Relaxed point defects in Li2HgSiO4 (Pmn21)

Each is one defect in a periodic cell, named by the atoms that it adds and removes. Nearby atoms may have rearranged, and its site needn't be the most stable one. Unless it was free, the lattice is the bulk crystal's, which may come from another functional.

One interstitial Li atom (Hg20Li41O80Si20, charge +1), loosely relaxed in r2SCAN:
161
Lattice="13.1205 0 0 6.5602 -5.3109 -10.252 6.5602 10.6218 -5.126" pbc="T T T"
O 13.121 4.138 -13.758
O 19.681 4.152 -13.746
O 11.125 1.751 -13.492
O 15.116 1.75 -13.492
O 17.701 1.754 -13.444
O 21.661 1.755 -13.444
O 16.415 4.679 -13.178
O 22.947 4.68 -13.177
Hg 13.12 1.055 -12.876
Li 11.476 3.582 -12.871
Li 14.765 3.582 -12.871
Li 18.05 3.584 -12.851
Li 21.311 3.584 -12.851
Hg 13.121 6.366 -12.892
Hg 19.681 6.36 -12.861
Si 16.399 0.994 -12.794
Hg 19.681 1.044 -12.796
Si 22.963 0.994 -12.794
Si 16.436 6.283 -12.835
Si 22.926 6.284 -12.834
O 9.861 1.167 -11.174
O 16.38 1.167 -11.174
O 16.483 6.439 -11.215
O 22.881 6.441 -11.215
O 11.831 -1.759 -10.939
O 14.41 -1.759 -10.939
O 18.382 -1.775 -10.873
O 20.979 -1.775 -10.872
O 18.394 3.538 -10.913
O 20.969 3.538 -10.913
O 11.831 3.602 -10.929
O 14.411 3.601 -10.929
O 13.121 0.613 -10.609
O 19.681 0.595 -10.558
O 19.681 5.917 -10.597
O 13.121 5.986 -10.513
Li 11.318 6.988 -10.399
Li 14.928 6.986 -10.4
Li 8.213 -3.606 -10.281
Li 11.49 -3.588 -10.311
Li 14.751 -3.588 -10.31
Li 18.029 -3.606 -10.282
Hg 9.856 -1.055 -10.289
Hg 16.385 -1.055 -10.289
Si 13.12 -0.996 -10.265
Li 11.498 1.738 -10.294
Li 14.743 1.738 -10.294
Li 18.027 1.711 -10.289
Li 21.335 1.711 -10.289
Hg 9.824 4.23 -10.295
Hg 16.418 4.229 -10.294
Si 13.121 4.356 -10.255
Li 18.06 7.036 -10.293
Li 21.302 7.036 -10.293
Si 19.681 -1.017 -10.211
Si 19.681 4.31 -10.245
Li 13.13 7.528 -9.179
O 6.56 -1.171 -8.588
O 13.12 -1.176 -8.643
O 13.121 4.082 -8.632
O 19.681 4.161 -8.62
O 11.144 -3.555 -8.392
O 15.098 -3.554 -8.391
O 11.142 1.737 -8.356
O 15.099 1.737 -8.356
O 8.56 1.771 -8.355
O 17.681 1.771 -8.355
O 11.281 7.02 -8.374
O 14.959 7.02 -8.375
O 8.615 7.071 -8.376
O 17.625 7.071 -8.376
O 8.558 -3.571 -8.329
O 17.683 -3.57 -8.33
O 9.829 -0.617 -8.023
O 16.411 -0.616 -8.024
O 9.899 4.705 -8.041
O 16.342 4.705 -8.041
Hg 6.56 1.101 -7.792
Hg 19.68 6.393 -7.766
Li 8.205 -1.732 -7.723
Li 11.481 -1.731 -7.742
Li 14.76 -1.731 -7.741
Li 18.036 -1.731 -7.724
Si 9.844 0.99 -7.684
Hg 13.121 0.996 -7.721
Si 16.397 0.991 -7.684
Li 11.45 3.519 -7.702
Li 14.79 3.52 -7.702
Li 8.218 3.613 -7.736
Li 18.023 3.613 -7.736
Si 9.922 6.321 -7.715
Si 16.317 6.321 -7.716
Li 8.212 8.888 -7.738
Li 11.475 8.895 -7.693
Li 14.764 8.897 -7.691
Li 18.028 8.888 -7.738
Hg 13.117 5.89 -7.37
O 9.841 1.172 -6.062
O 16.4 1.172 -6.062
O 9.91 6.498 -6.09
O 16.33 6.498 -6.091
O 5.275 -1.783 -5.777
O 7.845 -1.785 -5.776
O 11.826 -1.76 -5.805
O 14.415 -1.76 -5.805
O 7.859 3.569 -5.811
O 18.382 3.569 -5.812
O 7.854 8.854 -5.805
O 11.833 8.854 -5.785
O 14.408 8.854 -5.784
O 18.387 8.854 -5.805
O 11.835 3.564 -5.737
O 14.406 3.563 -5.736
O 6.561 0.646 -5.505
O 13.12 0.603 -5.456
O 6.56 5.938 -5.507
Hg 9.85 -1.025 -5.166
Hg 16.39 -1.025 -5.166
Si 6.56 -0.943 -5.172
Li 4.914 1.746 -5.178
Li 8.207 1.746 -5.178
Li 11.474 1.714 -5.153
Li 14.767 1.714 -5.153
Hg 9.831 4.3 -5.154
Hg 16.41 4.3 -5.155
O 13.121 5.898 -5.241
Li 8.228 7.03 -5.192
Li 18.013 7.03 -5.192
Hg 9.837 9.566 -5.178
Hg 16.403 9.566 -5.178
Si 13.12 -1.01 -5.124
Si 6.56 4.331 -5.15
Li 11.468 7.065 -5.099
Li 14.772 7.064 -5.099
Si 6.56 9.61 -5.131
Si 13.12 9.625 -5.115
Si 13.121 4.249 -4.979
O 6.561 -1.211 -3.551
O 13.12 -1.195 -3.503
O 6.56 4.157 -3.527
O 13.12 4.058 -3.377
O 4.578 1.75 -3.238
O 8.543 1.75 -3.238
O 11.126 1.74 -3.227
O 15.115 1.739 -3.227
O 3.3 -0.624 -2.906
O 9.82 -0.623 -2.906
O 9.845 4.696 -2.892
O 16.396 4.696 -2.893
Si 3.289 0.985 -2.556
Si 9.832 0.986 -2.556
Hg 13.121 1.037 -2.603
Hg 6.56 1.072 -2.61
Li 4.926 3.592 -2.618
Li 8.194 3.592 -2.617
Li 11.454 3.552 -2.544
Li 14.786 3.552 -2.544
O 3.29 1.157 -0.937
O 9.831 1.157 -0.936
O 6.561 0.604 -0.363
O 13.121 0.599 -0.345

Hg in place of one Li atom (Hg21Li39O80Si20, charge +1), relaxed in r2SCAN:
160
Lattice="13.1205 0 0 6.5602 -5.3109 -10.252 6.5602 10.6218 -5.126" pbc="T T T"
O 13.122 4.138 -13.759
O 19.679 4.15 -13.747
O 11.138 1.752 -13.461
O 15.113 1.762 -13.479
O 17.701 1.756 -13.472
O 21.676 1.758 -13.469
O 16.415 4.669 -13.225
O 22.971 4.706 -13.147
Hg 13.11 6.4 -13.032
Hg 13.127 1.043 -12.853
Hg 19.693 1.051 -12.85
Li 14.763 3.587 -12.871
Li 18.053 3.578 -12.866
Li 21.323 3.586 -12.855
Si 16.476 6.265 -12.891
Si 16.404 1.002 -12.803
Si 22.963 0.991 -12.797
Li 11.482 3.574 -12.848
Hg 19.694 6.349 -12.847
Si 22.949 6.314 -12.809
O 16.634 6.394 -11.258
O 9.831 1.151 -11.174
O 16.399 1.186 -11.181
O 22.932 6.483 -11.19
O 11.84 -1.766 -10.928
O 14.422 -1.762 -10.925
O 18.391 -1.763 -10.914
O 20.979 -1.779 -10.897
O 11.802 3.459 -10.911
O 18.405 3.54 -10.924
O 20.979 3.543 -10.92
O 14.406 3.591 -10.917
O 12.884 5.845 -10.674
O 13.122 0.602 -10.592
O 19.692 0.602 -10.594
O 19.704 5.916 -10.595
Li 8.226 -3.597 -10.293
Li 11.503 -3.598 -10.343
Li 14.761 -3.587 -10.293
Li 18.026 -3.583 -10.307
Hg 9.856 -1.061 -10.305
Hg 16.402 -1.049 -10.294
Li 11.463 1.669 -10.284
Li 14.741 1.709 -10.301
Li 18.064 1.695 -10.298
Li 21.324 1.719 -10.296
Hg 16.426 4.092 -10.263
Hg 9.841 4.269 -10.297
Hg 14.757 6.974 -10.302
Li 18.124 7.04 -10.255
Li 21.318 7.047 -10.289
Li 11.409 7.077 -10.314
Si 13.129 -1.007 -10.25
Si 19.685 -1.005 -10.244
Si 13.061 4.256 -10.247
Si 19.695 4.31 -10.246
O 6.561 -1.164 -8.621
O 13.13 -1.171 -8.628
O 19.677 4.149 -8.624
O 13.108 4.155 -8.623
O 11.172 -3.563 -8.439
O 15.106 -3.545 -8.367
O 17.677 -3.531 -8.355
O 8.548 1.766 -8.366
O 11.141 1.775 -8.359
O 15.101 1.777 -8.37
O 17.689 1.776 -8.367
O 8.523 7.077 -8.358
O 11.107 7.101 -8.384
O 8.58 -3.554 -8.299
O 17.654 7.064 -8.34
O 15.048 7.072 -8.087
O 9.87 -0.592 -8.036
O 16.399 -0.593 -8.039
O 9.847 4.719 -8.043
O 16.38 4.694 -8.03
Li 8.232 -1.662 -7.78
Li 11.492 -1.736 -7.751
Li 11.507 8.917 -7.751
Li 14.767 -1.719 -7.735
Li 18.038 -1.696 -7.732
Si 9.847 1.015 -7.698
Hg 13.121 1.031 -7.738
Si 16.394 1.016 -7.697
Hg 6.561 1.074 -7.746
Li 8.205 3.598 -7.734
Li 11.467 3.581 -7.715
Li 14.745 3.587 -7.709
Li 18.044 3.593 -7.716
Si 9.822 6.327 -7.696
Hg 19.664 6.353 -7.712
Li 8.189 8.905 -7.747
Li 14.738 8.939 -7.666
Li 18.036 8.892 -7.72
Hg 12.967 6.282 -7.605
Si 16.418 6.277 -7.599
O 9.84 1.222 -6.075
O 16.391 1.191 -6.074
O 9.856 6.497 -6.074
O 16.469 6.426 -5.985
O 7.894 -1.517 -5.874
O 11.845 -1.773 -5.814
O 5.291 -1.728 -5.803
O 14.427 -1.749 -5.798
O 14.406 3.545 -5.78
O 7.857 3.573 -5.804
O 11.826 3.584 -5.782
O 18.391 3.569 -5.798
O 11.862 8.847 -5.809
O 7.851 8.855 -5.809
O 14.441 8.86 -5.758
O 18.387 8.854 -5.796
O 13.108 0.611 -5.477
O 6.507 0.696 -5.464
O 6.574 5.932 -5.46
O 13.149 5.922 -5.403
Hg 16.406 -1.017 -5.181
Li 14.751 1.716 -5.167
Li 4.892 1.762 -5.167
Li 8.186 1.759 -5.172
Li 11.49 1.762 -5.168
Hg 9.831 4.284 -5.158
Li 8.212 7.034 -5.164
Hg 9.855 9.521 -5.238
Si 13.129 -0.998 -5.132
Si 6.545 -0.906 -5.133
Hg 9.958 -0.884 -5.123
Hg 16.396 4.217 -5.126
Si 6.563 4.322 -5.121
Si 13.127 4.303 -5.084
Li 11.483 7.038 -5.136
Li 14.804 7.031 -5.147
Li 18.072 7.033 -5.124
Si 6.562 9.612 -5.133
Si 13.138 9.624 -5.117
Hg 16.419 9.575 -5.149
O 13.104 -1.168 -3.51
O 6.597 -1.147 -3.525
O 6.565 4.142 -3.501
O 13.124 4.12 -3.469
O 4.566 1.77 -3.231
O 8.552 1.767 -3.237
O 11.13 1.754 -3.231
O 15.105 1.755 -3.231
O 3.289 -0.61 -2.916
O 9.829 -0.607 -2.889
O 9.845 4.704 -2.893
O 16.399 4.692 -2.886
Si 3.279 0.997 -2.56
Hg 6.559 1.086 -2.608
Hg 13.119 1.052 -2.615
Li 4.927 3.596 -2.602
Li 8.204 3.597 -2.604
Li 11.477 3.585 -2.591
Li 14.764 3.579 -2.579
Si 9.835 1.008 -2.548
O 3.283 1.152 -0.939
O 9.837 1.168 -0.93
O 6.575 0.604 -0.36
O 13.125 0.604 -0.344

Li in place of one Hg atom (Hg19Li41O80Si20, charge -1), relaxed in r2SCAN:
160
Lattice="13.1205 0 0 6.5602 -5.3109 -10.252 6.5602 10.6218 -5.126" pbc="T T T"
O 13.111 4.147 -13.779
O 19.691 4.147 -13.779
O 11.133 1.769 -13.492
O 15.107 1.768 -13.486
O 17.694 1.768 -13.486
O 21.668 1.769 -13.492
O 16.401 4.701 -13.187
O 22.961 4.712 -13.184
Hg 13.118 1.054 -12.853
Hg 19.683 1.054 -12.853
Li 11.479 3.601 -12.872
Li 14.752 3.598 -12.871
Li 18.049 3.598 -12.871
Li 21.322 3.601 -12.872
Hg 13.124 6.372 -12.87
Hg 19.678 6.372 -12.87
Si 16.401 1.008 -12.814
Si 22.961 1.01 -12.815
Si 16.401 6.305 -12.818
Si 22.961 6.317 -12.833
O 9.84 1.191 -11.195
O 16.401 1.178 -11.191
O 16.401 6.442 -11.197
O 22.961 6.494 -11.21
O 11.825 -1.75 -10.931
O 20.977 -1.75 -10.93
O 14.41 -1.745 -10.913
O 18.392 -1.745 -10.913
O 11.832 3.573 -10.929
O 14.413 3.556 -10.93
O 18.389 3.556 -10.931
O 20.969 3.573 -10.929
O 13.115 0.617 -10.59
O 19.687 0.617 -10.59
O 13.143 5.941 -10.607
O 19.658 5.941 -10.607
Li 8.202 -3.577 -10.301
Li 11.479 -3.577 -10.301
Li 14.769 -3.59 -10.33
Li 18.033 -3.59 -10.33
Hg 9.84 -1.028 -10.275
Hg 16.401 -1.047 -10.296
Li 11.474 1.737 -10.275
Li 14.759 1.731 -10.29
Li 18.042 1.731 -10.29
Li 21.327 1.737 -10.275
Hg 9.84 4.276 -10.305
Si 13.13 4.333 -10.256
Hg 16.401 4.281 -10.293
Si 19.671 4.333 -10.256
Li 11.495 7.052 -10.305
Li 14.823 7.144 -10.3
Li 17.978 7.144 -10.3
Li 21.307 7.052 -10.305
Si 13.109 -0.993 -10.242
Si 19.693 -0.993 -10.242
O 6.584 -1.169 -8.62
O 13.096 -1.169 -8.62
O 13.12 4.157 -8.636
O 19.681 4.156 -8.636
O 8.551 -3.543 -8.357
O 11.13 -3.543 -8.356
O 15.107 -3.545 -8.38
O 17.695 -3.544 -8.38
O 15.105 1.753 -8.359
O 17.696 1.753 -8.359
O 8.552 7.069 -8.365
O 11.129 7.069 -8.365
O 8.555 1.756 -8.336
O 11.126 1.756 -8.336
O 15.111 7.051 -8.349
O 17.691 7.051 -8.349
O 9.84 -0.615 -8.063
O 16.4 -0.613 -8.031
O 9.84 4.699 -8.039
O 16.4 4.685 -8.024
Hg 13.123 6.393 -7.75
Hg 19.678 6.393 -7.75
Li 14.819 8.937 -7.844
Li 17.982 8.937 -7.844
Li 14.74 -1.718 -7.728
Li 18.062 -1.718 -7.728
Hg 6.567 1.035 -7.703
Hg 13.114 1.035 -7.703
Si 16.401 0.998 -7.685
Li 8.196 3.584 -7.735
Li 11.484 3.584 -7.735
Li 14.751 3.582 -7.734
Li 18.05 3.582 -7.734
Si 9.84 6.305 -7.686
Si 16.401 6.294 -7.677
Li 8.203 8.911 -7.749
Li 11.478 8.911 -7.749
Li 8.238 -1.704 -7.639
Li 11.442 -1.704 -7.639
Si 9.84 0.977 -7.649
O 16.401 1.166 -6.063
O 9.84 6.469 -6.066
O 16.401 6.466 -6.055
O 9.84 1.077 -6.038
O 5.314 -1.753 -5.8
O 14.367 -1.753 -5.8
O 7.853 3.547 -5.797
O 11.828 3.547 -5.797
O 14.413 3.553 -5.796
O 18.388 3.553 -5.796
O 7.853 8.858 -5.809
O 11.828 8.858 -5.809
O 14.414 8.87 -5.837
O 18.387 8.87 -5.838
O 7.982 -1.649 -5.717
O 11.698 -1.648 -5.717
O 6.538 0.628 -5.458
O 13.143 0.628 -5.458
O 6.564 5.92 -5.48
O 13.117 5.92 -5.48
Hg 16.401 -1.081 -5.211
Li 9.841 -0.824 -5.22
Li 4.914 1.719 -5.164
Li 8.222 1.685 -5.179
Li 11.459 1.685 -5.179
Li 14.767 1.719 -5.164
Hg 9.841 4.229 -5.165
Hg 16.401 4.253 -5.163
Li 8.203 7.032 -5.172
Li 11.478 7.032 -5.173
Li 14.759 7.045 -5.181
Li 18.042 7.045 -5.181
Si 6.557 9.628 -5.151
Hg 9.841 9.58 -5.195
Si 13.124 9.628 -5.152
Hg 16.401 9.588 -5.231
Si 6.629 -0.994 -5.128
Si 13.051 -0.994 -5.128
Si 6.562 4.315 -5.127
Si 13.118 4.315 -5.127
O 6.543 -1.161 -3.497
O 13.138 -1.161 -3.497
O 6.559 4.16 -3.503
O 13.122 4.16 -3.503
O 4.573 1.773 -3.231
O 8.545 1.805 -3.246
O 11.136 1.805 -3.246
O 15.108 1.773 -3.231
O 9.841 -0.571 -3.092
O 3.28 -0.601 -2.931
O 9.84 4.712 -2.908
O 16.401 4.711 -2.904
Si 3.28 1.004 -2.571
Hg 6.573 1.044 -2.639
Si 9.841 0.984 -2.635
Hg 13.108 1.044 -2.639
Li 4.923 3.592 -2.605
Li 8.197 3.599 -2.601
Li 11.484 3.599 -2.601
Li 14.758 3.592 -2.604
O 9.84 1.149 -0.998
O 3.28 1.168 -0.945
O 6.556 0.615 -0.361
O 13.124 0.615 -0.361
